Relaxed surfaces of AuCoO2 (P63/mmc)

Miller indices refer to the conventional cell with roughly a = 2.9 Å, c = 12.2 Å. A slab's termination, or an adsorbate's site, needn't be the most stable one. Unless it was free, the lattice is the bulk crystal's, which may come from another functional.

A (10-10) slab (10 Au, 10 Co and 20 O atoms), relaxed in r2SCAN:
40
Lattice="2.8828 0 0 0 12.1693 0 0 0 25.8707" pbc="T T F"
Au 0 9.127 7.127
O 0 7.081 7.209
O 0 11.173 7.209
Co 1.441 6.201 7.99
Co 1.441 12.053 7.99
O 0 0.958 8.726
Au 0 3.042 8.694
O 0 5.126 8.726
O 1.441 6.997 9.647
Au 1.441 9.127 9.612
O 1.441 11.257 9.647
Co 0 0.039 10.442
Co 0 6.046 10.442
O 1.441 0.97 11.28
Au 1.441 3.042 11.268
O 1.441 5.115 11.28
O 0 7.017 12.092
Au 0 9.127 12.092
O 0 11.237 12.092
Co 1.441 0 12.935
Co 1.441 6.085 12.935
O 0 0.933 13.779
Au 0 3.042 13.779
O 0 5.152 13.779
O 1.441 7.055 14.59
Au 1.441 9.127 14.603
O 1.441 11.199 14.59
Co 0 6.123 15.429
Co 0 12.131 15.429
O 1.441 0.912 16.224
O 1.441 5.172 16.224
Au 1.441 3.042 16.259
O 0 7.043 17.145
O 0 11.211 17.145
Au 0 9.127 17.176
Co 1.441 0.116 17.881
Co 1.441 5.969 17.881
O 0 0.997 18.661
Au 0 3.042 18.743
O 0 5.088 18.661

A (21-30) slab (22 Au, 22 Co and 44 O atoms), relaxed in r2SCAN:
88
Lattice="7.6272 0 0 0 12.1693 0 0 0 24.2853" pbc="T T F"
Au 0.596 9.127 7.141
O 0.599 7.075 7.209
O 0.599 11.179 7.209
Co 2.135 0.014 7.585
Co 2.135 6.07 7.585
Au 3.715 3.042 7.749
O 3.688 0.988 7.755
O 3.688 5.096 7.755
O 5.494 7.082 8.101
Au 5.46 9.127 8.066
O 5.494 11.172 8.101
Co 7.078 6.228 8.422
Co 7.078 12.025 8.422
Au 1.038 3.042 8.634
O 1.025 0.946 8.69
O 1.025 5.138 8.69
O 2.742 7.014 9.021
Au 2.763 9.127 8.952
O 2.742 11.24 9.021
Co 4.369 0.011 9.266
Co 4.369 6.074 9.266
Au 5.988 3.042 9.536
O 5.989 0.947 9.593
O 5.989 5.137 9.593
O 0.018 7.022 9.987
Au 0.018 9.127 9.956
O 0.018 11.232 9.987
Co 1.639 0.018 10.284
Co 1.639 6.067 10.284
O 3.272 0.959 10.574
Au 3.27 3.042 10.58
O 3.272 5.126 10.574
O 4.906 7.022 10.874
Au 4.911 9.127 10.881
O 4.906 11.232 10.874
Co 6.53 0.01 11.196
Co 6.53 6.075 11.196
O 0.543 0.952 11.525
Au 0.539 3.042 11.504
O 0.543 5.133 11.525
O 2.186 7.028 11.83
Au 2.189 9.127 11.831
O 2.186 11.226 11.83
Co 3.814 0 12.143
Co 3.814 6.085 12.143
O 5.441 0.944 12.455
Au 5.438 3.042 12.454
O 5.441 5.141 12.455
O 7.084 7.037 12.76
Au 7.088 9.127 12.781
O 7.084 11.217 12.76
Co 1.097 6.094 13.09
Co 1.097 12.159 13.09
O 2.721 0.937 13.411
Au 2.717 3.042 13.404
O 2.721 5.147 13.411
O 4.355 7.043 13.711
Au 4.357 9.127 13.706
O 4.355 11.211 13.711
Co 5.988 6.102 14.002
Co 5.988 12.152 14.002
O 7.609 0.938 14.298
Au 7.609 3.042 14.329
O 7.609 5.147 14.298
O 1.638 7.032 14.692
Au 1.639 9.127 14.749
O 1.638 11.222 14.692
Co 3.258 6.095 15.019
Co 3.258 12.159 15.019
O 4.885 0.929 15.264
Au 4.864 3.042 15.334
O 4.885 5.155 15.264
O 6.602 7.031 15.595
O 6.602 11.223 15.595
Au 6.589 9.127 15.652
Co 0.549 0.144 15.863
Co 0.549 5.941 15.863
O 2.134 0.997 16.184
Au 2.167 3.042 16.219
O 2.134 5.087 16.184
O 3.939 7.073 16.53
Au 3.912 9.127 16.536
O 3.939 11.181 16.53
Co 5.492 6.099 16.7
Co 5.492 12.155 16.7
O 7.029 0.99 17.077
Au 7.032 3.042 17.144
O 7.029 5.095 17.077

A (11-20) slab (16 Au, 16 Co and 32 O atoms), relaxed in r2SCAN:
64
Lattice="4.9932 0 0 0 12.1693 0 0 0 24.3098" pbc="T T F"
Au 1.595 3.042 7.139
Au 3.398 9.127 7.139
O 1.567 0.984 7.152
O 1.567 5.101 7.152
O 3.426 7.068 7.152
O 3.426 11.186 7.152
Co 0 0 7.266
Co 0 6.085 7.266
Co 2.497 0 8.512
Au 4.128 3.042 8.488
Co 2.497 6.085 8.512
Au 0.865 9.127 8.488
O 4.128 0.942 8.565
O 4.128 5.143 8.565
O 0.865 7.027 8.565
O 0.865 11.227 8.565
Co 0 0 10.015
O 1.661 0.95 9.997
Au 1.652 3.042 10.003
O 1.661 5.135 9.997
Co 0 6.085 10.015
O 3.332 7.035 9.997
Au 3.341 9.127 10.003
O 3.332 11.219 9.997
Co 2.497 0 11.426
O 4.159 0.945 11.434
Au 4.156 3.042 11.421
O 4.159 5.139 11.434
Co 2.497 6.085 11.426
O 0.834 7.03 11.434
Au 0.838 9.127 11.421
O 0.834 11.224 11.434
Co 0 0 12.884
O 1.662 0.945 12.876
Au 1.659 3.042 12.888
O 1.662 5.139 12.876
Co 0 6.085 12.884
O 3.331 7.03 12.876
Au 3.334 9.127 12.888
O 3.331 11.224 12.876
Co 2.497 0 14.295
O 4.158 0.95 14.313
Au 4.149 3.042 14.307
O 4.158 5.135 14.313
Co 2.497 6.085 14.295
O 0.835 7.035 14.313
Au 0.844 9.127 14.307
O 0.835 11.219 14.313
O 1.632 0.942 15.744
O 1.632 5.143 15.744
O 3.362 7.027 15.744
O 3.362 11.227 15.744
Co 0 0 15.798
Au 1.632 3.042 15.822
Co 0 6.085 15.798
Au 3.361 9.127 15.822
Co 2.497 0 17.043
Co 2.497 6.085 17.043
O 4.064 0.984 17.158
Au 4.092 3.042 17.171
O 4.064 5.101 17.158
O 0.929 7.068 17.158
Au 0.901 9.127 17.171
O 0.929 11.186 17.158

A (20-21) slab (18 Au, 18 Co and 36 O atoms), relaxed in r2SCAN with the first 29 atoms held:
72
Lattice="2.8828 0 0 1.4414 24.4663 0 0 0 26.4308" pbc="T T F"
Co 2.883 11.596 10.946
Au 1.441 20.761 11.049
O 1.441 4.517 11.056
O 1.441 22.845 11.263
Co 2.883 17.649 11.567
O 1.441 12.453 11.87
O 2.883 6.315 12.077
Au 1.441 14.538 12.084
Co 2.883 23.702 12.187
Au 2.883 8.4 12.291
O 1.441 16.623 12.298
O 2.883 10.485 12.505
Co 1.441 5.289 12.808
O 2.883 0.092 13.112
Au 2.883 2.177 13.326
O 2.883 18.421 13.319
Co 1.441 11.342 13.429
O 2.883 4.262 13.54
Au 2.883 20.506 13.533
O 2.883 22.591 13.747
Co 1.441 17.394 14.05
O 2.883 12.198 14.354
O 1.441 6.06 14.561
Au 2.883 14.283 14.568
Co 1.441 23.447 14.671
Au 1.441 8.145 14.775
O 2.883 16.368 14.781
O 1.441 10.23 14.988
Co 2.883 5.034 15.292
O 2.883 6.895 7.207
Au 2.883 8.917 7.335
O 2.883 10.95 7.612
Co 1.441 5.941 7.942
Au 2.883 1.762 8.356
Co 1.441 11.734 8.492
O 2.883 19.043 8.461
O 2.883 4.855 8.557
Au 2.883 21.106 8.59
O 2.883 23.132 8.814
Co 1.441 18.074 9.139
O 2.883 12.72 9.347
Au 2.883 14.819 9.533
O 1.441 6.58 9.654
Co 1.441 23.942 9.706
Au 1.441 8.663 9.822
O 2.883 16.914 9.757
O 1.441 10.751 10.049
Co 2.883 5.536 10.318
O 1.441 0.336 10.661
Au 1.441 2.439 10.772
O 1.441 18.671 10.877
O 2.883 24.296 15.567
Au 1.441 1.921 15.798
O 1.441 18.157 15.849
Co 2.883 11.075 15.913
O 1.441 4.016 15.992
Au 1.441 20.244 16.083
O 1.441 22.332 16.275
Co 2.883 17.022 16.49
O 1.441 11.943 16.839
O 2.883 5.78 17.094
Au 1.441 14.027 17.11
Co 2.883 23.315 17.124
O 1.441 16.071 17.181
Au 2.883 7.857 17.301
O 2.883 9.924 17.446
Co 1.441 4.645 17.721
O 1.441 24.101 18.002
Au 2.883 1.657 18.288
O 2.883 3.695 18.418
Co 1.441 10.893 18.366
O 2.883 11.54 19.213
